Relaxed crystal structures

Cu8Al (I4/mmm), relaxed in r2SCAN:
{"group": "I4/mmm", "cell": {"a": 7.646, "c": 3.609}, "sites": [["Cu", "8h", 0.3323, 0.3323, 0], ["Cu", "8i", 0.3346, 0, 0], ["Al", "2a", 0, 0, 0]]}

Cu7Al3 (C2/m), relaxed in r2SCAN:
{"group": "C2/m", "cell": {"a": 13.208, "b": 3.75, "c": 5.125, "beta": 105.23}, "sites": [["Cu", "2a", 0, 0, 0], ["Cu", "4i", 0.2007, 0, 0.6086], ["Cu", "4i", 0.3987, 0, 0.1939], ["Cu", "4i", 0.4019, 0, 0.6952], ["Al", "2c", 0, 0, 0.5], ["Al", "4i", 0.1965, 0, 0.1135]]}
